Relaxed structures from a DFT study of Ta on In's site in In3AlAs4 (P-43m)

They can include metastable forms and reference structures, such as a clean host or a free molecule. Learned potentials proposed many of the starting structures, and made any amorphous part.

A periodic cell (Al6As24In17Ta, charge +1, net moment 1 μB), relaxed in HSE06:
48
Lattice="-5.9727 -5.9727 5.9727 -5.9727 5.9727 5.9727 -5.9727 0 -11.9455" pbc="T T T"
As -7.319 1.47 -7.448
In -8.959 -2.966 -5.976
Al -11.915 0.02 -5.992
Al -5.938 -0.002 -5.961
In -8.955 3.008 -5.969
As -10.601 -4.497 -4.491
As -13.289 -1.464 -4.508
As -7.391 -1.432 -4.549
As -10.496 1.434 -4.544
As -4.54 1.446 -4.527
Ta -11.949 -2.976 -2.983
In -14.935 -0.012 -2.966
In -8.952 -0.014 -3.005
In -2.983 -0.001 -2.987
In -11.941 2.994 -2.987
In -5.979 2.987 -2.967
As -10.601 -1.463 -1.463
As -4.534 -1.43 -1.432
As -13.389 1.438 -1.427
As -7.415 1.412 -1.431
As -10.506 4.532 -1.423
In -8.954 -3.009 -0.004
Al -11.972 0.023 0.023
Al -5.97 -0.006 -0.006
Al -0.035 0.002 -0.007
In -8.95 2.975 0.005
As -13.383 -1.42 1.447
As -7.408 -1.433 1.416
As -10.504 1.424 1.433
As -4.552 1.435 1.438
As -7.406 4.539 1.432
In -5.959 -2.986 2.967
In -14.938 0.005 3.013
In -8.956 -0.016 2.987
In -2.976 0.003 2.958
In -11.927 2.988 2.982
In -5.983 2.989 2.992
As -7.402 -4.526 4.527
As -4.53 -1.422 4.529
As -13.362 1.435 4.535
As -7.405 1.422 4.54
As -10.506 -1.431 4.558
As -4.553 4.545 4.554
In -8.961 -3.009 5.975
Al -11.947 -0.005 5.981
In -8.962 2.975 5.963
As -10.497 1.413 7.402
As -7.407 4.529 7.397

A periodic cell (Al6As24In17Ta, charge -2, net moment 2 μB), relaxed in HSE06:
48
Lattice="-5.9727 -5.9727 5.9727 -5.9727 5.9727 5.9727 -5.9727 0 -11.9455" pbc="T T T"
In -8.883 0.023 -8.896
As -7.219 1.462 -7.454
In -8.89 2.933 -6.061
Al -11.899 -5.95 -5.923
In -9.121 -3.029 -5.922
Al -6.025 -0.068 -5.894
Al -11.946 -0.03 -5.945
As -10.499 1.476 -4.58
As -7.476 -1.506 -4.506
As -13.369 4.533 -4.544
As -10.614 -4.517 -4.362
As -13.214 -1.57 -4.441
As -4.57 1.312 -4.444
In -14.828 -0.053 -2.991
In -8.885 0.116 -3.024
In -11.917 3.012 -2.961
In -5.99 -2.947 -2.88
In -2.918 -0.026 -2.937
Ta -11.661 -2.796 -2.68
As -16.445 -1.407 -1.412
As -4.528 -1.396 -1.357
As -13.433 1.52 -1.396
As -7.332 1.478 -1.408
As -10.48 4.569 -1.411
As -10.494 -1.021 -1.336
In -9.7 -3.605 -0.74
In -8.965 2.967 0.012
Al -6.027 -0.039 0.107
Al -12.008 0.177 0.1
As -7.607 -1.618 1.166
As -13.317 -1.48 1.388
As -4.506 1.411 1.463
As -10.506 1.497 1.547
As -7.365 4.506 1.453
In -6.055 -2.885 2.863
In -8.836 -0.075 2.88
In -14.859 -0.038 2.921
In -11.858 -2.956 3.005
In -5.922 2.971 3.028
As -7.324 -4.522 4.535
As -10.404 -1.421 4.545
As -4.572 -1.422 4.512
As -7.397 1.407 4.548
As -13.311 1.353 4.576
In -8.897 -3.008 6.006
Al -11.878 -0.042 5.996
In -8.969 2.946 5.991
As -10.489 1.399 7.465

A periodic cell (Al6As24In17Ta, charge -4), relaxed in HSE06:
48
Lattice="-5.9727 -5.9727 5.9727 -5.9727 5.9727 5.9727 -5.9727 0 -11.9455" pbc="T T T"
As -7.376 -1.398 -10.475
In -8.86 0.124 -8.86
As -7.105 1.608 -7.532
As -10.506 -1.362 -7.396
In -8.836 2.951 -6.076
In -9.024 -3.018 -5.952
Al -5.949 0.031 -5.986
Al -11.859 -5.865 -5.858
As -7.32 -1.462 -4.624
As -10.492 1.499 -4.634
As -4.539 1.399 -4.468
As -13.101 -1.542 -4.384
As -10.58 -4.356 -4.329
In -9.588 -0.76 -3.549
In -14.832 -0.084 -3.041
In -2.937 0.01 -2.958
In -11.869 3.005 -2.971
In -5.972 -2.864 -2.865
In -5.998 2.892 -2.84
Ta -11.454 -2.499 -2.509
As -7.548 1.22 -1.573
As -13.442 1.505 -1.464
As -16.439 -1.37 -1.383
As -10.435 4.551 -1.396
As -4.521 -1.325 -1.313
As -10.41 -0.895 -0.949
In -9.55 -3.497 -0.736
In -8.899 2.859 -0.05
Al -6.083 0.08 0.071
Al -12.181 0.181 0.185
As -7.535 -1.578 1.217
As -7.387 4.517 1.427
As -13.385 -1.496 1.507
As -10.575 1.546 1.544
As -4.512 1.461 1.472
In -8.941 -0.075 2.848
In -6.006 -2.849 2.918
In -14.934 0.008 2.932
In -5.935 3.023 3.037
As -13.253 1.339 4.532
As -7.455 1.428 4.489
As -7.32 -4.503 4.551
As -10.417 -1.474 4.561
Al -11.858 -0.041 5.983
Al -6.019 0.045 5.982
In -8.944 2.996 5.995
In -8.831 -2.948 6.085
As -10.485 1.429 7.45

A periodic cell (Al6As24In17Ta, charge -3, net moment 1 μB), relaxed in HSE06:
48
Lattice="-5.9727 -5.9727 5.9727 -5.9727 5.9727 5.9727 -5.9727 0 -11.9455" pbc="T T T"
As -7.373 -1.395 -10.491
In -8.876 0.101 -8.895
As -7.139 1.593 -7.542
As -10.488 -1.378 -7.384
In -8.828 2.977 -6.076
In -9.006 -3.065 -5.959
Al -5.98 0.021 -5.972
Al -11.862 -5.853 -5.853
As -10.546 1.556 -4.686
As -7.362 -1.471 -4.611
As -13.12 -1.56 -4.397
As -4.588 1.352 -4.419
As -10.607 -4.333 -4.311
In -9.616 -0.63 -3.599
In -14.84 -0.084 -3.056
In -11.881 3.032 -2.956
In -5.974 -2.871 -2.874
In -2.92 -0.004 -2.944
In -6.003 2.917 -2.817
Ta -11.435 -2.474 -2.471
As -7.56 1.232 -1.578
As -13.405 1.463 -1.473
As -16.44 -1.354 -1.378
As -10.439 4.574 -1.393
As -4.529 -1.336 -1.321
As -10.255 -0.929 -0.955
In -9.532 -3.544 -0.599
In -8.897 2.876 -0.047
Al -12.101 0.146 0.146
Al -6.096 0.067 0.06
As -7.541 -1.598 1.218
As -7.381 4.517 1.432
As -13.353 -1.482 1.489
As -10.564 1.539 1.531
As -4.527 1.457 1.467
In -8.934 -0.082 2.843
In -5.999 -2.845 2.927
In -14.933 0.017 2.906
In -5.93 3.024 3.049
As -13.27 1.343 4.529
As -7.462 1.425 4.483
As -7.314 -4.501 4.555
As -10.416 -1.455 4.568
Al -11.864 -0.03 5.994
Al -6.037 0.03 5.963
In -8.948 2.991 5.991
In -8.847 -2.967 6.069
As -10.484 1.435 7.455

A periodic cell (Al6As24In17Ta, charge -1, net moment 3 μB), relaxed in HSE06:
48
Lattice="-5.9727 -5.9727 5.9727 -5.9727 5.9727 5.9727 -5.9727 0 -11.9455" pbc="T T T"
In -8.937 0.001 -8.944
As -7.389 1.431 -7.366
In -8.972 -2.999 -5.987
Al -11.941 -0.001 -5.969
In -8.947 2.993 -5.963
Al -5.98 -0.01 -5.939
As -10.559 -4.493 -4.541
As -13.249 -1.495 -4.498
As -7.428 -1.442 -4.532
As -10.506 1.429 -4.54
As -4.535 1.439 -4.535
As -13.366 4.546 -4.549
Ta -11.976 -3.081 -2.954
In -5.989 -2.986 -2.983
In -14.874 -0.041 -3.025
In -8.999 -0.035 -2.957
In -2.984 0.002 -2.986
In -11.938 2.977 -2.987
As -10.616 -1.493 -1.489
As -16.464 -1.423 -1.44
As -4.548 -1.425 -1.428
As -13.368 1.425 -1.439
As -7.404 1.435 -1.444
As -10.518 4.55 -1.425
In -8.993 -2.963 -0.036
Al -11.936 -0.008 -0.012
Al -5.971 0.023 0.003
In -8.955 2.988 -0.006
As -13.369 -1.418 1.44
As -7.415 -1.421 1.413
As -10.517 1.44 1.434
As -4.519 1.435 1.433
As -7.395 4.547 1.427
In -11.934 -2.972 2.997
In -5.976 -2.978 2.973
In -14.962 0.018 2.96
In -8.952 0.019 2.983
In -5.953 2.996 2.984
As -7.408 -4.533 4.535
As -4.547 -1.427 4.534
As -13.391 1.426 4.541
As -7.394 1.447 4.536
As -10.496 -1.414 4.555
In -8.921 -2.954 6.001
Al -11.942 0.019 5.972
In -8.959 2.992 5.972
As -10.501 1.429 7.414
Al -11.931 0.008 11.93

A periodic cell (Al6As24In17Ta, charge +2), relaxed in DD-RSH-CAM:
48
Lattice="-5.9727 -5.9727 5.9727 -5.9727 5.9727 5.9727 -5.9727 0 -11.9455" pbc="T T T"
As -7.313 1.513 -7.48
In -8.939 -2.943 -5.989
Al -11.9 0.012 -5.99
Al -5.911 0.012 -5.971
In -8.976 3.033 -5.958
As -7.37 -1.414 -4.571
As -10.61 -4.454 -4.461
As -13.283 -1.501 -4.478
As -10.498 1.426 -4.548
As -4.545 1.453 -4.527
Ta -11.945 -2.969 -2.98
In -8.931 -0.008 -3.026
In -2.984 -0.004 -2.987
In -11.94 2.991 -2.989
In -5.981 2.985 -2.953
In -14.951 -0.007 -2.945
As -10.604 -1.493 -1.49
As -4.535 -1.432 -1.434
As -13.385 1.433 -1.425
As -7.419 1.403 -1.424
As -10.512 4.536 -1.43
In -8.934 -3.032 0.004
Al -11.988 0.014 0.02
Al -5.971 -0.014 -0.012
Al -0.06 0.014 -0.001
In -8.952 2.977 0.006
As -7.408 -1.43 1.408
As -10.502 1.401 1.413
As -4.576 1.436 1.44
As -7.406 4.539 1.434
As -13.382 -1.42 1.45
In -2.993 0.001 2.934
In -5.956 -2.989 2.952
In -14.921 0.005 3.038
In -8.955 -0.024 2.987
In -11.91 2.986 2.961
In -6 2.986 3.009
As -7.395 -4.519 4.525
As -4.532 -1.421 4.528
As -13.336 1.438 4.532
As -10.507 -1.427 4.565
As -7.408 1.401 4.56
As -4.576 4.562 4.57
In -8.982 -3.033 5.965
Al -11.946 -0.013 5.986
In -8.963 2.976 5.964
As -10.493 1.402 7.398
As -7.401 4.533 7.401

A periodic cell (Al6As24In17Ta, net moment 2 μB), relaxed in DD-RSH-CAM:
48
Lattice="-5.9727 -5.9727 5.9727 -5.9727 5.9727 5.9727 -5.9727 0 -11.9455" pbc="T T T"
In -8.94 0.005 -8.958
As -7.344 1.468 -7.437
In -8.97 -2.986 -5.977
Al -11.935 0.012 -5.978
Al -5.965 0 -5.967
In -8.945 2.987 -5.969
As -10.573 -4.502 -4.506
As -13.309 -1.466 -4.511
As -7.406 -1.429 -4.549
As -10.507 1.434 -4.543
As -4.539 1.432 -4.535
Ta -11.944 -2.983 -2.985
In -5.975 -2.986 -2.988
In -14.917 -0.013 -2.99
In -8.966 -0.014 -2.986
In -2.985 -0.005 -2.987
In -11.942 2.993 -2.985
In -5.973 2.986 -2.98
As -10.58 -1.463 -1.463
As -16.48 -1.425 -1.422
As -4.542 -1.432 -1.429
As -13.379 1.435 -1.427
As -7.405 1.419 -1.432
As -10.511 4.54 -1.42
In -8.969 -2.986 -0.011
Al -11.951 0.012 0.007
Al -5.968 0 0.001
Al -0.006 0.001 -0.004
In -8.953 2.978 0
As -13.374 -1.418 1.439
As -7.405 -1.433 1.421
As -10.509 1.428 1.435
As -4.537 1.429 1.431
As -7.399 4.538 1.432
In -5.966 -2.988 2.979
In -14.946 0.008 2.985
In -8.956 -0.01 2.986
In -5.962 2.988 2.99
As -7.403 -4.54 4.534
As -4.541 -1.418 4.535
As -13.376 1.43 4.543
As -7.401 1.427 4.537
As -10.511 -1.429 4.552
In -8.947 -2.985 5.979
Al -11.949 0 5.975
In -8.96 2.978 5.97
As -10.508 1.42 7.402
As -7.402 4.537 7.395

A periodic cell (Al6As24In17Ta, charge +1, net moment 1 μB), relaxed in DD-RSH-CAM:
48
Lattice="-5.9727 -5.9727 5.9727 -5.9727 5.9727 5.9727 -5.9727 0 -11.9455" pbc="T T T"
As -7.313 1.47 -7.447
As -10.529 4.548 -7.388
In -8.96 -2.969 -5.974
Al -11.914 0.02 -5.992
Al -5.937 -0.001 -5.962
In -8.954 3.006 -5.971
As -7.388 -1.43 -4.553
As -10.608 -4.497 -4.492
As -13.282 -1.463 -4.509
As -10.498 1.431 -4.546
As -4.543 1.445 -4.53
Ta -11.949 -2.975 -2.982
In -14.933 -0.016 -2.967
In -8.954 -0.018 -3.003
In -2.983 0 -2.987
In -11.941 2.993 -2.987
In -5.98 2.987 -2.966
As -10.607 -1.462 -1.461
As -4.536 -1.427 -1.429
As -13.387 1.435 -1.425
As -7.413 1.408 -1.429
As -10.509 4.536 -1.421
In -8.955 -3.007 -0.007
Al -11.973 0.023 0.022
Al -5.969 -0.005 -0.006
Al -0.035 0.003 -0.006
In -8.95 2.975 0.005
As -13.381 -1.418 1.444
As -7.405 -1.43 1.413
As -10.507 1.42 1.43
As -4.555 1.432 1.436
As -7.404 4.542 1.43
In -5.958 -2.986 2.966
In -14.939 0.007 3.011
In -8.956 -0.016 2.987
In -2.976 0.005 2.961
In -11.927 2.988 2.981
In -5.983 2.989 2.993
As -7.399 -4.527 4.53
As -4.532 -1.419 4.532
As -13.359 1.433 4.537
As -7.402 1.419 4.543
As -10.509 -1.428 4.562
In -8.96 -3.007 5.977
Al -11.948 -0.005 5.981
In -8.962 2.975 5.964
As -10.498 1.409 7.4
As -7.404 4.532 7.395

A periodic cell (Al6As24In17Ta, charge -2, net moment 2 μB), relaxed in DD-RSH-CAM:
48
Lattice="-5.9727 -5.9727 5.9727 -5.9727 5.9727 5.9727 -5.9727 0 -11.9455" pbc="T T T"
In -8.88 0.026 -8.896
As -7.207 1.462 -7.455
In -8.89 2.93 -6.065
Al -11.898 -5.946 -5.92
In -9.127 -3.032 -5.923
Al -6.025 -0.066 -5.89
Al -11.947 -0.03 -5.947
As -10.502 1.472 -4.583
As -7.476 -1.508 -4.512
As -13.367 4.535 -4.548
As -10.621 -4.515 -4.354
As -13.213 -1.571 -4.449
As -4.569 1.31 -4.441
In -14.825 -0.055 -2.992
In -8.882 0.116 -3.023
In -11.915 3.013 -2.96
In -5.991 -2.943 -2.877
In -2.913 -0.027 -2.935
Ta -11.671 -2.789 -2.688
As -16.448 -1.402 -1.407
As -4.531 -1.388 -1.351
As -13.43 1.517 -1.392
As -7.326 1.476 -1.403
As -10.482 4.577 -1.407
As -10.492 -1.024 -1.331
In -9.696 -3.601 -0.734
In -8.967 2.966 0.011
Al -6.035 -0.044 0.111
Al -12.006 0.177 0.102
As -7.62 -1.631 1.145
As -13.315 -1.479 1.383
As -7.362 4.505 1.449
As -4.511 1.405 1.46
As -10.509 1.495 1.549
In -6.061 -2.88 2.856
In -8.831 -0.081 2.873
In -14.855 -0.034 2.922
In -11.857 -2.953 3.006
In -5.921 2.971 3.03
As -7.317 -4.522 4.537
As -10.403 -1.415 4.546
As -4.576 -1.418 4.51
As -7.397 1.403 4.548
As -13.305 1.354 4.585
In -8.9 -3.011 6.004
Al -11.875 -0.043 5.999
In -8.971 2.945 5.991
As -10.492 1.397 7.467

A periodic cell (Al6As24In17Ta, charge -4), relaxed in DD-RSH-CAM:
48
Lattice="-5.9727 -5.9727 5.9727 -5.9727 5.9727 5.9727 -5.9727 0 -11.9455" pbc="T T T"
As -7.371 -1.392 -10.48
In -8.862 0.126 -8.863
As -7.09 1.613 -7.543
As -10.513 -1.359 -7.393
In -8.834 2.95 -6.085
In -9.029 -3.023 -5.958
Al -5.941 0.039 -5.994
Al -11.848 -5.853 -5.84
As -7.311 -1.458 -4.645
As -10.492 1.498 -4.642
As -4.539 1.401 -4.47
As -13.084 -1.555 -4.385
As -10.597 -4.324 -4.303
In -9.559 -0.738 -3.532
In -14.83 -0.097 -3.047
In -2.932 0.014 -2.957
In -11.864 3.009 -2.97
In -5.978 -2.852 -2.861
In -6.002 2.883 -2.833
Ta -11.468 -2.474 -2.485
As -7.574 1.197 -1.596
As -13.439 1.499 -1.467
As -16.449 -1.362 -1.376
As -10.427 4.561 -1.395
As -4.525 -1.315 -1.306
As -10.393 -0.88 -0.93
In -9.517 -3.476 -0.713
In -8.905 2.85 -0.053
Al -6.107 0.074 0.061
Al -12.19 0.183 0.192
As -7.554 -1.602 1.191
As -7.389 4.516 1.423
As -13.382 -1.5 1.508
As -4.528 1.447 1.459
As -10.588 1.543 1.547
In -8.949 -0.091 2.837
In -6.009 -2.846 2.911
In -14.935 0.018 2.923
In -5.934 3.019 3.038
As -13.24 1.328 4.534
As -7.461 1.417 4.487
As -7.302 -4.509 4.556
As -10.418 -1.479 4.567
Al -11.853 -0.05 5.987
Al -6.024 0.045 5.981
In -8.946 2.993 5.997
In -8.827 -2.96 6.088
As -10.488 1.42 7.452

A periodic cell (Al6As24In17Ta, charge -3, net moment 1 μB), relaxed in DD-RSH-CAM:
48
Lattice="-5.9727 -5.9727 5.9727 -5.9727 5.9727 5.9727 -5.9727 0 -11.9455" pbc="T T T"
As -7.37 -1.392 -10.494
In -8.878 0.101 -8.895
As -7.13 1.591 -7.551
As -10.492 -1.376 -7.378
In -8.823 2.976 -6.084
In -9.01 -3.068 -5.955
Al -5.98 0.026 -5.973
Al -11.859 -5.847 -5.845
As -10.548 1.561 -4.692
As -7.358 -1.468 -4.615
As -13.108 -1.567 -4.398
As -4.59 1.35 -4.415
As -10.621 -4.321 -4.299
In -9.611 -0.622 -3.598
In -14.838 -0.091 -3.06
In -11.879 3.034 -2.953
In -5.974 -2.867 -2.871
In -2.916 -0.006 -2.943
In -6.007 2.917 -2.813
Ta -11.447 -2.466 -2.463
As -7.568 1.218 -1.59
As -13.404 1.458 -1.473
As -16.443 -1.347 -1.371
As -10.438 4.581 -1.387
As -4.531 -1.328 -1.314
As -10.246 -0.927 -0.952
In -9.525 -3.542 -0.591
In -8.896 2.871 -0.053
Al -12.1 0.145 0.145
Al -6.106 0.067 0.057
As -7.545 -1.609 1.203
As -7.378 4.515 1.426
As -13.35 -1.481 1.486
As -10.568 1.537 1.529
As -4.535 1.451 1.461
In -8.934 -0.088 2.836
In -6 -2.843 2.925
In -14.935 0.022 2.903
In -5.928 3.024 3.051
As -13.264 1.34 4.532
As -7.463 1.419 4.481
As -7.308 -4.503 4.558
As -10.416 -1.454 4.57
Al -11.861 -0.032 5.995
Al -6.039 0.031 5.965
In -8.948 2.991 5.99
In -8.846 -2.969 6.072
As -10.486 1.432 7.455

A periodic cell (Al6As24In17Ta, charge -1, net moment 3 μB), relaxed in DD-RSH-CAM:
48
Lattice="-5.9727 -5.9727 5.9727 -5.9727 5.9727 5.9727 -5.9727 0 -11.9455" pbc="T T T"
In -8.936 0.001 -8.943
As -7.386 1.431 -7.364
In -8.972 -2.999 -5.989
Al -11.942 -0.002 -5.97
In -8.947 2.993 -5.962
Al -5.981 -0.009 -5.939
As -13.362 4.549 -4.552
As -10.562 -4.492 -4.544
As -13.242 -1.495 -4.499
As -7.426 -1.439 -4.535
As -10.51 1.426 -4.544
As -4.538 1.437 -4.538
Ta -11.977 -3.083 -2.954
In -5.989 -2.986 -2.983
In -14.872 -0.043 -3.025
In -9.001 -0.037 -2.958
In -2.984 0.002 -2.986
In -11.938 2.977 -2.987
As -10.622 -1.493 -1.489
As -16.466 -1.419 -1.436
As -4.552 -1.423 -1.426
As -13.365 1.421 -1.435
As -7.402 1.43 -1.443
As -10.521 4.554 -1.422
In -8.995 -2.962 -0.037
Al -11.935 -0.009 -0.012
Al -5.971 0.024 0.003
In -8.955 2.988 -0.007
As -13.366 -1.416 1.438
As -7.413 -1.419 1.409
As -10.52 1.438 1.431
As -4.521 1.432 1.431
As -7.392 4.549 1.424
In -11.933 -2.972 2.997
In -5.976 -2.978 2.972
In -14.964 0.019 2.959
In -8.951 0.02 2.983
In -5.953 2.996 2.984
As -7.405 -4.535 4.538
As -4.549 -1.425 4.536
As -13.389 1.423 4.544
As -7.391 1.444 4.539
As -10.498 -1.411 4.559
In -8.919 -2.953 6.003
Al -11.942 0.02 5.973
In -8.959 2.992 5.972
As -10.502 1.425 7.413
Al -11.93 0.01 11.93
